Relaxed crystal structures

SrY2S4 (Pnma), relaxed in r2SCANh:
{"group": "Pnma", "cell": {"a": 12.033, "b": 3.989, "c": 14.336}, "sites": [["Sr", "4c", 0.2418, 0.25, 0.1619], ["Y", "4c", 0.0664, 0.25, 0.3894], ["Y", "4c", 0.0818, 0.25, 0.8994], ["S", "4c", 0.0867, 0.25, 0.5779], ["S", "4c", 0.2935, 0.25, 0.8258], ["S", "4c", 0.3708, 0.25, 0.5276], ["S", "4c", 0.476, 0.25, 0.2842]]}

CaSc2S4 (Pnma), relaxed in r2SCANh:
{"group": "Pnma", "cell": {"a": 11.532, "b": 3.734, "c": 13.48}, "sites": [["Ca", "4c", 0.2399, 0.25, 0.1666], ["Sc", "4c", 0.0574, 0.25, 0.3878], ["Sc", "4c", 0.0857, 0.25, 0.9031], ["S", "4c", 0.0914, 0.25, 0.5747], ["S", "4c", 0.298, 0.25, 0.831], ["S", "4c", 0.3749, 0.25, 0.5328], ["S", "4c", 0.4667, 0.25, 0.285]]}

CaY2S4 (Pnma), relaxed in r2SCANh:
{"group": "Pnma", "cell": {"a": 12.995, "b": 3.896, "c": 13.122}, "sites": [["Ca", "4c", 0.3702, 0.25, 0.418], ["Y", "4c", 0.1084, 0.25, 0.5831], ["Y", "4c", 0.1458, 0.25, 0.2033], ["S", "4c", 0.9711, 0.25, 0.8824], ["S", "4c", 0.2179, 0.25, 0.7629], ["S", "4c", 0.2558, 0.25, 0.0257], ["S", "4c", 0.0326, 0.25, 0.3826]]}

MgScBS4 (Pnma), relaxed in r2SCANh:
{"group": "Pnma", "cell": {"a": 11.588, "b": 3.861, "c": 12.15}, "sites": [["Sc", "4c", 0.1171, 0.25, 0.5637], ["Mg", "4c", 0.1077, 0.25, 0.195], ["B", "4c", 0.1572, 0.25, 0.8744], ["S", "4c", 0.0043, 0.25, 0.8821], ["S", "4c", 0.2402, 0.25, 0.7463], ["S", "4c", 0.236, 0.25, 0.0082], ["S", "4c", 0.0132, 0.25, 0.381]]}

BeScAlS4 (Pnma), relaxed in r2SCANh:
{"group": "Pnma", "cell": {"a": 6.265, "b": 3.626, "c": 24.837}, "sites": [["Sc", "4c", 0.2431, 0.25, 0.0015], ["Al", "4c", 0.5781, 0.25, 0.1498], ["Be", "4c", 0.9125, 0.25, 0.8525], ["S", "4c", 0.5854, 0.25, 0.057], ["S", "4c", 0.9186, 0.25, 0.9407], ["S", "4c", 0.2346, 0.25, 0.1747], ["S", "4c", 0.2369, 0.25, 0.822]]}

BeAl2S4 (Pnma), relaxed in r2SCANh:
{"group": "Pnma", "cell": {"a": 6.109, "b": 3.535, "c": 24.42}, "sites": [["Al", "4c", 0.2414, 0.25, 0.0014], ["Al", "4c", 0.5783, 0.25, 0.1459], ["Be", "4c", 0.9134, 0.25, 0.8568], ["S", "4c", 0.5842, 0.25, 0.0513], ["S", "4c", 0.9179, 0.25, 0.9462], ["S", "4c", 0.2326, 0.25, 0.1726], ["S", "4c", 0.235, 0.25, 0.8233]]}

BeAl2S4 (Pnma), relaxed in r2SCANh:
{"group": "Pnma", "cell": {"a": 11.933, "b": 6.901, "c": 5.612}, "sites": [["Al", "4a", 0, 0, 0], ["Al", "4c", 0.2634, 0.25, 1.0032], ["Be", "4c", 0.0876, 0.25, 0.4185], ["S", "4c", 0.0896, 0.25, 0.7854], ["S", "4c", 0.4283, 0.25, 0.2427], ["S", "8d", 0.1647, 0.0112, 0.2528]]}

BeAl2S4 (Pnma), relaxed in r2SCANh:
{"group": "Pnma", "cell": {"a": 28.199, "b": 3.479, "c": 5.628}, "sites": [["Al", "4c", 0.0326, 0.25, 0.3329], ["Al", "4c", 0.8545, 0.25, 0.4818], ["Be", "4c", 0.2253, 0.25, 0.6195], ["S", "4c", 0.0228, 0.25, 0.7405], ["S", "4c", 0.9107, 0.25, 0.7495], ["S", "4c", 0.1555, 0.25, 0.7625], ["S", "4c", 0.7738, 0.25, 0.5956]]}

BeAl2S4 (Pnma), relaxed in r2SCANh:
{"group": "Pnma", "cell": {"a": 28.69, "b": 3.533, "c": 4.964}, "sites": [["Al", "4c", 0.0336, 0.25, 0.2646], ["Al", "4c", 0.8476, 0.25, 0.5304], ["Be", "4c", 0.2202, 0.25, 0.957], ["S", "4c", 0.0225, 0.25, 0.7508], ["S", "4c", 0.9102, 0.25, 0.7783], ["S", "4c", 0.1584, 0.25, 0.743], ["S", "4c", 0.7797, 0.25, 0.7959]]}

BeGa2S4 (Pnma), relaxed in r2SCANh:
{"group": "Pnma", "cell": {"a": 6.156, "b": 3.567, "c": 24.482}, "sites": [["Ga", "4c", 0.242, 0.25, 0.0019], ["Ga", "4c", 0.5893, 0.25, 0.1468], ["Be", "4c", 0.9202, 0.25, 0.8566], ["S", "4c", 0.5836, 0.25, 0.052], ["S", "4c", 0.9173, 0.25, 0.9451], ["S", "4c", 0.9371, 0.25, 0.1732], ["S", "4c", 0.6012, 0.25, 0.8223]]}

BeAlBS4 (Pnma), relaxed in r2SCANh:
{"group": "Pnma", "cell": {"a": 5.852, "b": 3.336, "c": 23.507}, "sites": [["Al", "4c", 0.2433, 0.25, -0.0003], ["B", "4c", 0.5906, 0.25, 0.1419], ["Be", "4c", 0.9283, 0.25, 0.8555], ["S", "4c", 0.5821, 0.25, 0.0571], ["S", "4c", 0.9155, 0.25, 0.9445], ["S", "4c", 0.8926, 0.25, 0.1729], ["S", "4c", 0.5696, 0.25, 0.8299]]}

BeAl2SeS3 (Pnma), relaxed in r2SCANh:
{"group": "Pnma", "cell": {"a": 6.205, "b": 3.584, "c": 24.789}, "sites": [["Al", "4c", 0.2415, 0.25, 0.0015], ["Al", "4c", 0.5739, 0.25, 0.1432], ["Be", "4c", 0.9071, 0.25, 0.86], ["S", "4c", 0.5844, 0.25, 0.0501], ["S", "4c", 0.9182, 0.25, 0.9476], ["S", "4c", 0.2327, 0.25, 0.1682], ["Se", "4c", 0.2328, 0.25, 0.8197]]}

BeScGaS4 (Pnma), relaxed in r2SCANh:
{"group": "Pnma", "cell": {"a": 29.481, "b": 3.644, "c": 5.069}, "sites": [["Sc", "4c", 0.0357, 0.25, 0.2539], ["Ga", "4c", 0.8435, 0.25, 0.539], ["Be", "4c", 0.2212, 0.25, 0.9426], ["S", "4c", 0.0254, 0.25, 0.7506], ["S", "4c", 0.9039, 0.25, 0.7915], ["S", "4c", 0.1611, 0.25, 0.7301], ["S", "4c", 0.7781, 0.25, 0.8149]]}

BeAl2SeS3 (Pmn21), relaxed in r2SCANh:
{"group": "Pmn2_1", "cell": {"a": 3.583, "b": 6.209, "c": 24.696}, "sites": [["Al", "2a", 0, 0.056, 0.0015], ["Al", "2a", 0, 0.4271, 0.4986], ["Al", "2a", 0, 0.3881, 0.1438], ["Al", "2a", 0, 0.7593, 0.3564], ["Be", "2a", 0, 0.7212, 0.8595], ["Be", "2a", 0, 0.0924, 0.6406], ["S", "2a", 0, 0.3987, 0.0504], ["S", "2a", 0, 0.7698, 0.4498], ["S", "2a", 0, 0.7325, 0.9475], ["S", "2a", 0, 0.1037, 0.5526], ["S", "2a", 0, 0.0473, 0.169], ["S", "2a", 0, 0.4185, 0.3311], ["Se", "2a", 0, 0.047, 0.8193], ["Se", "2a", 0, 0.4182, 0.6809]]}

BeScAlS4 (Pnma), relaxed in r2SCANh:
{"group": "Pnma", "cell": {"a": 29.505, "b": 3.64, "c": 5.066}, "sites": [["Sc", "4c", 0.0359, 0.25, 0.253], ["Al", "4c", 0.8434, 0.25, 0.5384], ["Be", "4c", 0.2212, 0.25, 0.946], ["S", "4c", 0.0252, 0.25, 0.7504], ["S", "4c", 0.9036, 0.25, 0.7842], ["S", "4c", 0.1621, 0.25, 0.7247], ["S", "4c", 0.7786, 0.25, 0.8096]]}

BeScAlS4 (Pnma), relaxed in r2SCANh:
{"group": "Pnma", "cell": {"a": 12.433, "b": 7.119, "c": 5.74}, "sites": [["Al", "4a", 0, 0, 0], ["Sc", "4c", 0.2621, 0.25, 1.0042], ["Be", "4c", 0.0834, 0.25, 0.4114], ["S", "4c", 0.0828, 0.25, 0.7737], ["S", "4c", 0.4323, 0.25, 0.2621], ["S", "8d", 0.1567, 0.0132, 0.2532]]}

BeScAlS4 (P21/c), relaxed in r2SCANh:
{"group": "P2_1/c", "cell": {"a": 12.23, "b": 7.239, "c": 6.265, "beta": 90.06}, "sites": [["Sc", "4e", -0.0028, 0.125, 0.2445], ["Al", "4e", 0.3049, 0.1179, 0.581], ["Be", "4e", 0.2981, 0.6315, 0.587], ["S", "4e", 0.1169, 0.1259, 0.581], ["S", "4e", 0.1197, 0.6242, 0.5863], ["S", "4e", 0.3594, 0.1135, 0.9271], ["S", "4e", 0.3549, 0.6386, 0.9077]]}
